Relaxed crystal structures

Ca4Ru6O19 (I23), no spin, relaxed in r2SCAN:
{"group": "I23", "cell": {"a": 8.999}, "sites": [["Ca", "8c", 0.1427, 0.1427, 0.1427], ["Ru", "12e", 0.1389, 0.5, 0], ["O", "2a", 0, 0, 0], ["O", "12d", 0.3313, 0, 0], ["O", "24f", 0.008, 0.2887, 0.3504]]}

VRu4Si3 (P4/mmm), relaxed in r2SCAN:
{"group": "P4/mmm", "cell": {"a": 4.142, "c": 5.863}, "sites": [["V", "1a", 0, 0, 0], ["Ru", "4i", 0, 0.5, 0.2579], ["Si", "1b", 0, 0, 0.5], ["Si", "1c", 0.5, 0.5, 0], ["Si", "1d", 0.5, 0.5, 0.5]]}

Mg3RuO6 (R-3), relaxed in r2SCAN:
{"group": "R-3", "cell": {"a": 8.556, "c": 10.108}, "sites": [["Mg", "18f", 0.0415, 0.2671, 0.2052], ["Ru", "3a", 0, 0, 0], ["Ru", "3b", 0, 0, 0.5], ["O", "18f", 0.0218, 0.1869, 0.8846], ["O", "18f", 0.0226, 0.1973, 0.3977]]}

Nd2NiRuO6 (P21/c), relaxed in r2SCAN:
{"group": "P2_1/c", "cell": {"a": 5.39, "b": 5.812, "c": 9.322, "beta": 124.81}, "sites": [["Nd", "4e", 0.2728, 0.0702, 0.7498], ["Ni", "2a", 0, 0, 0], ["Ru", "2d", 0.5, 0, 0.5], ["O", "4e", 0.1598, 0.0256, 0.2551], ["O", "4e", 0.2417, 0.6983, 0.0467], ["O", "4e", 0.3597, 0.2018, 0.0497]]}
